Relaxed structures from a DFT study of As on Si's site next to C on Si's site in SiO2 (P3221)

They can include metastable forms, forms that only their symmetry keeps from distorting, and reference structures, such as a clean host or a free molecule. Many lattices were held, and may come from another functional. Learned potentials proposed many of the starting structures, and made any amorphous part.

A supercell with the defect (1 As, 1 C, 48 O and 22 Si atoms, charge +1), relaxed in HSE06:
72
Lattice="0 -8.5203 -5.416 0 8.5203 -5.416 9.8384 0 -5.416" pbc="T T T"
O 8.199 0.572 -13.857
O 6.495 -1.383 -13.251
O 8.7 3.097 -13.259
Si 7.352 -0.048 -12.659
Si 9.692 -4.267 -12.647
Si 9.576 4.251 -12.55
O 6.306 1.011 -12.074
O 8.737 -3.139 -11.987
O 8.574 5.314 -11.832
O 3.272 -0.577 -11.483
O 8.251 -0.641 -11.48
O 5.648 3.516 -11.522
Si 3.784 -1.974 -10.884
Si 6.204 2.133 -10.898
Si 8.707 -2.038 -10.806
Si 8.586 6.507 -10.753
O 7.696 -6.031 -10.195
O 5.206 -1.768 -10.171
O 7.638 2.374 -10.203
O 2.759 2.518 -10.17
O 2.714 -2.557 -9.826
O 5.187 1.59 -9.779
O 7.675 -2.477 -9.651
O 0.319 1.781 -9.649
O 7.677 6.053 -9.409
Si 1.313 -2.274 -9.085
Si 3.824 2.044 -9.061
Si 8.694 -6.518 -9.031
Si 6.213 -2.245 -9.008
Si 8.654 1.962 -9.008
C 6.721 6.111 -8.57
O 0.806 -3.612 -8.356
O 6.075 5.031 -8.352
O 5.708 -3.621 -8.341
O 8.183 0.609 -8.275
O 3.291 0.79 -8.21
O 4.124 3.315 -8.107
O 1.448 -1.09 -8.002
O 3.761 -5.348 -7.938
O 6.251 -1.111 -7.871
O 8.731 3.163 -7.927
Si 4.947 4.379 -7.264
Si 4.749 -4.295 -7.241
Si 7.172 0.002 -7.174
Si 2.246 0.061 -7.233
O 3.98 5.514 -6.705
O 1.387 -7.366 -6.57
O 3.739 -3.164 -6.606
O 1.236 1.136 -6.6
O 6.256 1.184 -6.586
O 0.765 -4.889 -6.061
O 5.807 3.715 -6.091
O 8.016 -0.666 -5.961
O 3.047 -0.599 -5.969
O 0.686 3.626 -5.993
Si 1.311 -6.253 -5.408
As 3.822 -1.988 -5.364
Si 1.228 2.229 -5.407
Si 6.238 2.301 -5.427
O 0.332 -1.822 -4.766
O 5.313 -1.659 -4.85
O 2.718 2.452 -4.843
O 0.216 6.725 -4.756
O 5.202 1.862 -4.282
O 2.761 -2.62 -4.172
O 0.274 1.706 -4.221
Si 3.73 2.03 -3.661
Si 1.282 -2.272 -3.549
O 3.267 0.648 -2.979
O 0.679 -3.577 -2.833
O 1.405 -1.108 -2.455
Si 2.336 0.038 -1.814

A supercell with the defect (1 As, 1 C, 48 O and 22 Si atoms, charge +1), relaxed in PBEsol:
72
Lattice="0 -8.5203 -5.416 0 8.5203 -5.416 9.8384 0 -5.416" pbc="T T T"
O 8.197 0.538 -13.887
O 6.458 -1.392 -13.235
O 8.678 3.071 -13.234
Si 7.336 -0.046 -12.664
Si 9.676 -4.273 -12.641
Si 9.562 4.251 -12.551
O 6.282 1.037 -12.103
O 8.712 -3.12 -12.011
O 8.546 5.333 -11.858
O 8.238 -0.612 -11.459
O 3.261 -0.54 -11.454
O 5.644 3.553 -11.489
Si 3.787 -1.956 -10.877
Si 6.219 2.15 -10.899
Si 8.717 -2.026 -10.806
Si 8.583 6.521 -10.755
O 7.735 -6.024 -10.227
O 5.245 -1.755 -10.206
O 7.683 2.391 -10.239
O 2.799 2.517 -10.206
O 2.743 -2.553 -9.785
O 5.235 1.582 -9.745
O 7.711 -2.483 -9.617
O 0.359 1.765 -9.619
O 7.684 6.055 -9.397
Si 1.31 -2.288 -9.074
Si 3.836 2.022 -9.062
Si 8.707 -6.533 -9.033
Si 6.221 -2.257 -9.01
Si 8.666 1.949 -9.012
C 6.694 6.107 -8.579
O 0.799 -3.657 -8.381
O 5.703 -3.657 -8.375
O 6.048 5.01 -8.374
O 8.171 0.571 -8.316
O 3.286 0.736 -8.248
O 4.089 3.287 -8.069
O 3.738 -5.375 -7.906
O 1.408 -1.123 -7.95
O 8.704 3.132 -7.892
O 6.215 -1.134 -7.841
Si 4.922 4.381 -7.254
Si 4.738 -4.294 -7.24
Si 7.154 0.003 -7.181
Si 2.231 0.056 -7.228
O 3.939 5.533 -6.72
O 1.357 -7.341 -6.605
O 3.712 -3.136 -6.643
O 1.221 1.167 -6.625
O 6.232 1.21 -6.617
O 5.801 3.752 -6.06
O 0.758 -4.856 -6.024
O 0.682 3.664 -5.965
O 3.04 -0.552 -5.924
O 8.013 -0.629 -5.943
Si 1.322 -6.244 -5.41
As 3.841 -1.971 -5.362
Si 1.241 2.249 -5.405
Si 6.249 2.314 -5.428
O 5.36 -1.648 -4.868
O 2.756 2.471 -4.871
O 0.369 -1.809 -4.799
O 0.234 6.731 -4.773
O 5.24 1.85 -4.251
O 0.316 1.7 -4.191
O 2.799 -2.638 -4.14
Si 3.741 2.017 -3.661
Si 1.291 -2.285 -3.554
O 3.26 0.612 -3.01
O 0.669 -3.611 -2.869
O 1.379 -1.132 -2.426
Si 2.319 0.039 -1.816

A supercell with the defect (1 As, 1 C, 48 O and 22 Si atoms, charge +1), relaxed in RPBE:
72
Lattice="0 -8.5203 -5.416 0 8.5203 -5.416 9.8384 0 -5.416" pbc="T T T"
O 8.184 0.526 -13.898
O 6.437 -1.405 -13.228
O 8.669 3.058 -13.219
Si 7.322 -0.045 -12.663
Si 9.679 -4.277 -12.635
Si 9.56 4.252 -12.554
O 6.264 1.044 -12.105
O 8.713 -3.115 -12.012
O 8.531 5.341 -11.874
O 8.235 -0.598 -11.451
O 5.651 3.579 -11.474
O 3.262 -0.521 -11.44
Si 3.79 -1.946 -10.869
Si 6.227 2.164 -10.894
Si 8.725 -2.018 -10.803
Si 8.585 6.525 -10.759
O 7.749 -6.008 -10.237
O 5.265 -1.745 -10.223
O 7.704 2.405 -10.25
O 2.814 2.514 -10.219
O 2.762 -2.544 -9.754
O 5.258 1.594 -9.719
O 7.73 -2.49 -9.604
O 0.369 1.751 -9.609
O 7.689 6.034 -9.39
Si 1.309 -2.291 -9.067
Si 3.835 2.009 -9.057
Si 8.708 -6.538 -9.032
Si 6.227 -2.26 -9.013
Si 8.681 1.944 -9.015
C 6.686 6.091 -8.577
O 0.805 -3.677 -8.39
O 5.704 -3.67 -8.391
O 6.022 4.991 -8.392
O 8.183 0.551 -8.335
O 3.285 0.693 -8.277
O 4.044 3.264 -8.031
O 3.739 -5.395 -7.893
O 1.365 -1.126 -7.93
O 8.702 3.118 -7.876
O 6.205 -1.137 -7.837
Si 4.736 -4.294 -7.242
Si 7.157 0.005 -7.188
Si 2.214 0.059 -7.235
Si 4.894 4.373 -7.244
O 3.696 -3.129 -6.662
O 1.219 1.202 -6.652
O 3.909 5.534 -6.716
O 1.338 -7.338 -6.616
O 6.234 1.225 -6.636
O 0.767 -4.841 -6.007
O 0.695 3.696 -5.956
O 5.79 3.764 -6.043
O 8.022 -0.612 -5.938
O 3.017 -0.529 -5.914
Si 1.325 -6.245 -5.408
As 3.839 -1.957 -5.37
Si 1.258 2.269 -5.411
Si 6.255 2.317 -5.428
O 5.365 -1.604 -4.897
O 2.783 2.486 -4.885
O 0.385 -1.789 -4.805
O 0.246 6.732 -4.787
O 0.34 1.701 -4.19
O 5.26 1.824 -4.241
O 2.814 -2.648 -4.126
Si 3.752 2.003 -3.662
Si 1.295 -2.291 -3.553
O 3.255 0.591 -3.023
O 0.668 -3.634 -2.892
O 1.364 -1.15 -2.403
Si 2.31 0.036 -1.815

A supercell with the defect (1 As, 1 C, 48 O and 22 Si atoms, charge +1), relaxed in r2SCAN:
72
Lattice="0 -8.5203 -5.416 0 8.5203 -5.416 9.8384 0 -5.416" pbc="T T T"
O 8.202 0.559 -13.865
O 8.692 3.087 -13.252
O 6.481 -1.385 -13.238
Si 7.349 -0.046 -12.657
Si 9.687 -4.267 -12.646
Si 9.568 4.25 -12.55
O 6.302 1.023 -12.083
O 8.73 -3.129 -11.996
O 8.562 5.322 -11.842
O 3.264 -0.563 -11.472
O 8.248 -0.63 -11.469
O 5.642 3.528 -11.511
Si 3.787 -1.966 -10.883
Si 6.21 2.142 -10.898
Si 8.713 -2.033 -10.804
Si 8.586 6.515 -10.755
O 7.711 -6.036 -10.209
O 5.224 -1.767 -10.188
O 7.656 2.381 -10.216
O 2.777 2.513 -10.186
O 2.728 -2.554 -9.811
O 5.207 1.588 -9.765
O 7.689 -2.479 -9.638
O 0.336 1.781 -9.638
O 7.693 6.063 -9.394
Si 1.313 -2.279 -9.085
Si 3.83 2.036 -9.061
Si 8.7 -6.525 -9.033
Si 6.215 -2.251 -9.01
Si 8.658 1.958 -9.008
C 6.721 6.109 -8.563
O 0.801 -3.626 -8.369
O 5.7 -3.632 -8.353
O 6.073 5.022 -8.357
O 8.173 0.597 -8.29
O 3.286 0.776 -8.22
O 4.115 3.308 -8.098
O 1.434 -1.1 -7.989
O 3.751 -5.362 -7.926
O 6.236 -1.119 -7.863
O 8.723 3.151 -7.912
Si 4.939 4.381 -7.261
Si 4.74 -4.296 -7.241
Si 7.161 0.003 -7.176
Si 2.238 0.06 -7.232
O 3.967 5.523 -6.713
O 1.376 -7.354 -6.584
O 3.72 -3.157 -6.62
O 1.227 1.146 -6.607
O 6.244 1.194 -6.596
O 5.801 3.728 -6.078
O 0.764 -4.874 -6.049
O 8.012 -0.653 -5.956
O 3.039 -0.585 -5.954
O 0.678 3.637 -5.981
Si 1.317 -6.247 -5.41
As 3.827 -1.982 -5.368
Si 1.231 2.235 -5.405
Si 6.241 2.306 -5.427
O 5.334 -1.662 -4.876
O 2.731 2.452 -4.855
O 0.348 -1.823 -4.777
O 0.228 6.724 -4.771
O 5.216 1.86 -4.268
O 2.779 -2.619 -4.157
O 0.29 1.705 -4.207
Si 3.733 2.022 -3.661
Si 1.287 -2.278 -3.549
O 3.26 0.633 -2.991
O 0.676 -3.59 -2.843
O 1.394 -1.118 -2.442
Si 2.326 0.039 -1.814
